Relaxed surfaces of Li2AgAsS4 (I-4)

Miller indices refer to the conventional cell with roughly a = 5.7 Å, c = 10.4 Å. A slab's termination, or an adsorbate's site, needn't be the most stable one. Unless it was free, the lattice is the bulk crystal's, which may come from another functional.

A (101) slab (6 Ag, 6 As, 12 Li and 24 S atoms), relaxed in r2SCAN+rVV10 with the first 18 atoms held:
48
Lattice="6.664 0 0 -1.9805 10.1444 0 0 0 29.2669" pbc="T T F"
Li 4.322 1.081 12.156
Li 0 6.153 12.156
S 3.359 3.27 12.888
S -0.963 8.342 12.888
Ag 0.99 2.619 13.395
Ag 3.332 7.692 13.395
S -0.275 4.653 14.138
S 2.067 9.726 14.138
As 4.322 4.158 14.633
As 0 9.23 14.633
S 0.928 0.904 15.223
S 3.27 5.977 15.223
Li 5.313 0.624 15.872
Li 0.99 5.696 15.872
S 4.271 2.732 16.285
S -0.051 7.804 16.285
Li 1.981 2.162 17.111
Li 4.322 7.235 17.111
Li 5.774 0.134 7.772
S 5.613 2.448 7.833
S 1.564 7.478 7.803
Ag -0.52 6.74 8.836
Ag 3.491 1.796 8.987
S 1.971 3.686 8.977
S 4.484 8.596 9.211
As -0.009 3.12 9.635
As 2.383 8.117 9.664
S 5.561 4.901 10.313
S 1.326 9.949 10.341
Li 3.243 4.578 10.823
Li -0.972 9.723 10.936
S -0.053 1.678 11.288
S 2.292 6.706 11.33
S 0.95 4.306 17.85
S 3.434 9.446 17.911
Ag 1.048 8.811 18.272
Ag 5.239 3.628 18.463
S 3.963 5.754 19.001
S 1.794 0.701 19.108
As 1.918 5.207 19.597
As 6.384 0.232 19.657
S 0.759 7.036 20.069
S 5.338 1.99 20.348
Li 2.946 2.132 20.581
Li 5.148 6.82 20.709
Li 2.183 8.628 20.965
S 1.941 4.079 21.379
S 4.444 9.031 21.365

A (101) slab (3 Ag, 3 As, 6 Li and 12 S atoms), relaxed in r2SCAN+rVV10 with the first 8 atoms held:
24
Lattice="5.5867 0 0 -2.7933 6.0503 0 0 0 28.5344" pbc="T T F"
S 1.21 1.679 12.156
Ag 0 5.851 12.662
S -1.316 3.85 13.405
As 0 2.181 13.901
S 4.376 0.464 14.491
Li 2.793 4.562 15.14
S 1.316 2.733 15.552
Li 2.793 0.892 16.379
S 1.216 4.327 7.189
Ag 2.534 2.551 8.196
S 1.502 0.354 8.325
As 0.048 4.805 8.902
S -1.129 3.06 9.616
Li 0.039 1.041 10.049
S 1.338 5.346 10.634
Li 2.793 3.514 11.341
S -1.587 5.128 17.25
Ag -0.076 3.054 17.542
S 4.062 1.223 18.506
As 2.702 5.61 18.997
Li -0.155 5.414 19.157
S 1.484 3.844 19.518
Li 2.595 1.928 20.287
S 1.084 0.077 20.744

A (112) slab (4 Ag, 4 As, 8 Li and 16 S atoms), relaxed in r2SCAN+rVV10 with the first 12 atoms held:
32
Lattice="6.664 0 0 0 7.9008 0 0 0 26.9271" pbc="T T F"
Li 1.981 0 11.184
Ag 5.313 1.975 11.184
As 1.981 3.95 11.184
Li 5.313 5.926 11.184
S 1.929 3.875 13.364
S 5.339 6.114 13.563
S 1.706 0.075 13.668
S 5.251 1.786 13.684
As 6.303 0 14.365
Li 2.971 1.975 14.365
Li 6.303 3.95 14.365
Ag 2.971 5.926 14.365
S 3.611 6.183 7.045
S 3.549 1.839 7.142
S 6.548 0.124 7.188
As 4.504 0.063 7.941
Li 1.353 1.78 8.018
Li 4.111 4.026 8.114
Ag 1.439 6.438 8.186
S 4.314 7.838 10.141
S 1.021 2.173 10.345
S 4.054 4.036 10.527
S 0.9 5.709 10.452
S 6.28 7.849 16.561
S 3.005 2.134 16.763
S 5.904 4.175 16.752
S 2.784 5.724 16.874
Ag 0.601 2.214 16.961
Li 3.946 7.84 17.183
Li 0.569 5.851 17.644
As 3.902 3.967 17.686
S 3.932 3.933 19.737

A (001) slab (3 Ag, 3 As, 6 Li and 12 S atoms), relaxed in r2SCAN+rVV10 with the first 10 atoms held:
24
Lattice="5.5867 0 0 0 5.5867 0 0 0 30.5008" pbc="T T F"
Li 2.793 0 12.567
Ag 0 2.793 12.567
S 4.27 1.21 13.999
S 1.316 4.376 13.999
As 0 0 15.25
Li 2.793 2.793 15.25
S 1.21 1.316 16.502
S 4.376 4.27 16.502
Ag 2.793 0 17.934
Li 0 2.793 17.934
Li 0 2.793 7.893
S 3.916 1.437 8.572
S 1.671 4.15 8.572
As 2.793 2.793 9.846
Li 0 0 9.892
S 1.562 1.507 11.119
S 4.025 4.08 11.119
S 4.124 1.599 19.363
S 1.463 3.988 19.363
As 2.793 2.793 20.629
Li 0 0 20.665
S 1.792 1.351 21.943
S 3.794 4.236 21.943
Ag 0 2.793 22.326

A (213) slab (6 Ag, 6 As, 12 Li and 24 S atoms), relaxed in r2SCAN+rVV10 with the first 20 atoms held:
48
Lattice="6.664 0 0 2.3418 12.2708 0 0 0 27.9667" pbc="T T F"
Li 4.322 10.621 11.511
S 4.047 2.419 11.881
Ag 5.313 0.258 12.023
S 0.928 4.068 12.34
As 1.981 2.166 12.535
S 4.271 6.168 12.573
Li 5.313 4.073 13.047
S 7.681 8.279 13.345
Li 1.981 5.981 13.559
S 4.047 10.049 13.93
Ag 5.313 7.889 14.071
S 7.592 11.698 14.388
S 1.929 1.528 14.621
As 1.981 9.796 14.583
Li 5.313 11.704 15.095
S 5.339 3.639 15.394
Li 6.303 1.341 15.608
S 1.706 5.409 15.978
Ag 2.971 3.248 16.12
S 5.251 7.058 16.437
S 5.757 10.283 7.009
S 8.693 12.09 7.536
S 3.339 1.429 8.039
Ag 3.47 10.248 8.06
As 6.667 11.792 8.269
Li 1.17 1.069 8.909
S 3.624 5.366 9.023
Li 5.785 9.039 8.985
Li 4.05 3.06 9.618
S 6.558 7.023 9.88
S 3.47 8.717 10.108
Ag 1.54 5.174 10.283
S 6.64 10.921 10.33
As 4.47 6.743 10.483
Li 7.874 8.83 11.039
S 1.01 0.68 11.219
As 6.314 5.124 16.721
S 1.983 9.16 16.661
Li 2.993 6.96 17.146
Li 6.351 9.001 17.436
S 5.303 11.12 17.359
Ag 2.918 11.323 17.671
S 5.81 0.932 17.943
S 2.665 2.299 18.409
As 3.776 0.45 18.746
S 6.248 4.751 18.779
Li 7.075 2.487 19.182
S 6.143 12.039 20.683

A (100) slab (4 Ag, 4 As, 8 Li and 16 S atoms), relaxed in r2SCAN+rVV10 with the first 12 atoms held:
32
Lattice="5.5867 0 0 0 10.7339 0 0 0 25.4674" pbc="T T F"
As 2.793 0 11.47
Li 0 2.683 11.47
Li 2.793 5.367 11.47
Ag 0 8.05 11.47
S 4.11 1.251 12.681
S 1.583 9.482 12.787
S 1.21 4.116 12.948
S 4.27 6.618 13.054
Li 0 0 14.264
Ag 2.793 2.683 14.264
As 0 5.367 14.264
Li 2.793 8.05 14.264
S 1.205 4.311 7.288
S 0.491 8.617 7.276
S 4.69 7.127 7.482
Li 2.567 8.022 8.449
As 0.167 5.48 8.719
Ag 2.513 3.113 8.995
Li 0.146 10.282 8.975
S 4.446 4.237 10
S 1.476 6.646 10.016
S 3.87 9.392 10.134
S 1.49 1.222 10.177
S 4.428 4.11 15.643
S 1.354 6.501 15.58
S 1.281 1.349 15.748
S 3.813 9.863 15.767
Ag 5.398 8.193 16.164
Li 4.659 1.658 16.385
Li 2.052 3.237 17.059
As 2.299 0.032 17.302
S 3.386 1.647 18.324

A (123) slab (6 Ag, 6 As, 12 Li and 24 S atoms), relaxed in r2SCAN+rVV10 with the first 19 atoms held:
48
Lattice="6.664 0 0 -2.3418 12.2708 0 0 0 27.889" pbc="T T F"
S 0.602 12.039 11.685
Li 2.971 8.198 11.886
S 4.236 10.214 12.066
Li -0.361 6.29 12.398
S 0.691 8.556 12.495
Ag 2.971 4.382 12.91
S 4.012 6.622 13.345
As -0.361 2.475 13.422
S 0.602 4.408 13.734
Li 2.971 0.567 13.934
S 4.236 2.583 14.115
Li 3.961 10.93 14.447
S 0.691 0.926 14.544
Ag 0.629 9.022 14.959
S 1.671 11.262 15.394
As 3.961 7.115 15.471
S 4.924 9.048 15.782
Li 0.629 5.207 15.983
S 1.894 7.223 16.163
S 2.018 5.038 7.169
Li 1.382 8.528 8.516
As 2.067 5.394 9.2
S -0.438 9.853 9.188
Ag -1.229 7.507 9.358
S 3.012 7.365 9.647
Li 5.365 3.706 9.759
S 0.028 5.578 10.073
S 3.125 3.877 10.408
Li 1.974 1.801 10.785
S -0.331 2.065 11.223
As -0.359 10.095 11.369
Ag 2.987 12.123 11.355
S 5.028 5.62 16.636
Li 3.875 3.278 16.654
Ag 0.62 1.346 17.12
S 1.572 3.639 17.427
As 1.55 11.684 17.571
S 4.876 1.35 17.848
Li 4.705 9.996 17.947
S -0.489 11.792 18.253
Li 1.829 7.891 18.476
S 2.527 10.204 18.809
Ag 4.439 5.519 19.025
As 1.409 4.097 19.624
S 2.251 6.103 19.975
Li 4.586 2.274 20.072
S -0.663 4.202 20.312
S 2.341 2.602 20.773
